Relaxed surfaces of SrPd2Al2 (I4/mmm)

Miller indices refer to the conventional cell with roughly a = 4.5 Å, c = 9.9 Å. A slab's termination, or an adsorbate's site, needn't be the most stable one. Unless it was free, the lattice is the bulk crystal's, which may come from another functional.

A (001) slab (12 Al, 12 Pd and 6 Sr atoms), relaxed in PBEsol:
30
Lattice="4.4746 0 0 0 8.9493 0 0 0 30.4423" pbc="T T F"
Sr 0 8.945 7.957
Al 2.237 2.297 9.17
Al 2.237 6.652 9.16
Pd 2.237 8.946 10.139
Pd 0 2.216 10.186
Pd 2.237 4.476 10.237
Pd 0 6.723 10.181
Al 0 4.471 11.289
Al 0 8.941 11.35
Sr 2.237 2.233 12.715
Sr 2.237 6.709 12.712
Al 0 4.471 14.117
Al 0 8.944 14.119
Pd 2.237 0.006 15.217
Pd 0 2.234 15.222
Pd 2.237 4.478 15.22
Pd 0 6.706 15.225
Al 2.237 2.241 16.325
Al 2.237 6.718 16.324
Sr 0 0.003 17.73
Sr 0 4.479 17.727
Al 2.237 6.72 19.092
Al 2.237 2.241 19.154
Pd 0 2.236 20.206
Pd 2.237 4.496 20.256
Pd 0 6.715 20.303
Pd 2.237 8.938 20.262
Al 0 0.06 21.282
Al 0 4.415 21.272
Sr 2.237 6.717 22.485

A (001) slab (6 Al, 6 Pd and 3 Sr atoms), relaxed in PBEsol with the first 5 atoms held:
15
Lattice="4.4746 0 0 0 4.4746 0 0 0 29.0439" pbc="T T F"
Al 2.237 2.237 12.714
Pd 2.237 0 13.823
Pd 0 2.237 13.823
Al 0 0 14.931
Sr 2.237 2.237 16.33
Al 0 0 7.78
Pd 2.237 0 8.789
Pd 0 2.237 8.789
Al 2.237 2.237 9.889
Sr 0 0 11.286
Al 0 0 17.702
Pd 2.237 0 18.852
Pd 0 2.237 18.852
Al 2.237 2.237 19.938
Sr 0 0 21.143

A (103) slab (12 Al, 12 Pd and 6 Sr atoms), relaxed in PBEsol:
30
Lattice="4.4746 0 0 -2.2373 8.378 0 0 0 30.1289" pbc="T T F"
Pd 2.237 1.418 8.031
Al 0 7.395 8.201
Sr 2.237 4.725 8.414
Al 0 2.135 8.638
Pd 2.237 8.015 9.008
Pd 0 6.251 10.367
Al 0 3.811 10.853
Sr 2.237 1.197 11.065
Al 2.237 6.966 11.273
Pd 2.237 4.517 11.714
Pd 0 2.695 13.066
Al 0 0.24 13.52
Sr 0 6.006 13.723
Al 2.237 3.387 13.945
Pd 2.237 0.925 14.383
Pd 2.237 7.494 15.746
Al 2.237 5.032 16.184
Sr 0 2.413 16.406
Al 0 8.179 16.609
Pd 0 5.724 17.063
Pd 2.237 3.901 18.415
Al 2.237 1.453 18.856
Sr 2.237 7.221 19.063
Al 0 4.607 19.276
Pd 0 2.168 19.762
Pd 2.237 0.403 21.121
Al 0 6.283 21.491
Sr 2.237 3.694 21.715
Al 0 1.024 21.928
Pd 2.237 7.001 22.098

A (105) slab (24 Al, 24 Pd and 12 Sr atoms), relaxed in PBEsol:
60
Lattice="8.9493 0 0 -2.2373 12.2589 0 0 0 26.3812" pbc="T T F"
Sr -0.007 0.071 7.844
Al 2.275 2.559 8.101
Al 6.665 2.555 8.108
Pd 2.234 4.928 8.507
Pd 6.713 4.926 8.512
Pd -0.004 2.971 9.007
Pd 4.469 2.97 9.093
Al 0 5.486 9.274
Al 4.473 5.464 9.287
Sr 2.245 8.066 9.564
Sr 6.707 8.054 9.593
Al 4.457 10.744 9.882
Al 0.019 10.754 9.865
Pd 2.236 0.968 9.963
Pd 6.707 0.96 9.968
Pd 2.235 11.24 10.781
Pd 6.716 11.217 10.772
Al 4.472 1.441 11.041
Al -0.003 1.459 11.023
Sr 2.23 4.022 11.407
Sr 6.713 4.02 11.409
Al 0.005 6.675 11.772
Al 4.474 6.659 11.789
Pd -0.004 9.181 11.761
Pd 4.485 9.165 11.774
Pd 6.718 7.232 12.733
Pd 2.237 7.254 12.719
Al 2.24 9.746 12.76
Al 6.715 9.727 12.796
Sr 2.224 0.009 13.189
Sr 6.726 0.01 13.192
Al -0.003 2.55 13.585
Al 4.472 2.531 13.621
Pd -0.006 5.045 13.648
Pd 4.475 5.024 13.662
Pd 2.227 3.112 14.607
Pd 6.716 3.096 14.62
Al 2.238 5.618 14.593
Al 6.707 5.603 14.609
Sr -0.001 8.257 14.972
Sr 4.482 8.255 14.974
Al 2.24 10.837 15.341
Al 6.715 10.818 15.358
Pd 4.477 1.037 15.6
Pd -0.004 1.06 15.609
Pd 0.005 11.317 16.413
Pd 4.476 11.309 16.418
Al 2.255 1.533 16.499
Al 6.693 1.524 16.516
Sr 0.005 4.224 16.788
Sr 4.467 4.212 16.817
Al 2.239 6.813 17.094
Al 6.712 6.791 17.107
Pd 2.243 9.307 17.288
Pd 6.716 9.307 17.375
Pd 4.478 7.349 17.874
Pd -0.001 7.351 17.869
Al 0.047 9.722 18.273
Al 4.437 9.718 18.281
Sr 6.719 12.206 18.538

A (100) slab (12 Al, 12 Pd and 6 Sr atoms), relaxed in PBEsol:
30
Lattice="4.4746 0 0 0 10.0282 0 0 0 26.5866" pbc="T T F"
Al 0 3.6 7.647
Al 0 6.428 7.647
Sr 0 0 7.725
Pd 2.237 2.566 7.98
Pd 2.237 7.462 7.98
Pd 0 2.46 9.921
Sr 2.237 5.014 9.872
Pd 0 7.568 9.921
Al 2.237 1.348 10.064
Al 2.237 8.68 10.064
Al 0 3.635 12.113
Al 0 6.393 12.113
Sr 0 0 12.228
Pd 2.237 2.519 12.247
Pd 2.237 7.509 12.247
Pd 0 2.495 14.34
Pd 0 7.533 14.34
Sr 2.237 5.014 14.359
Al 2.237 1.379 14.473
Al 2.237 8.649 14.473
Al 0 3.666 16.522
Al 0 6.362 16.522
Sr 0 0 16.715
Pd 2.237 2.554 16.666
Pd 2.237 7.474 16.666
Pd 0 2.448 18.607
Pd 0 7.581 18.607
Al 2.237 1.414 18.94
Sr 2.237 5.014 18.862
Al 2.237 8.614 18.94
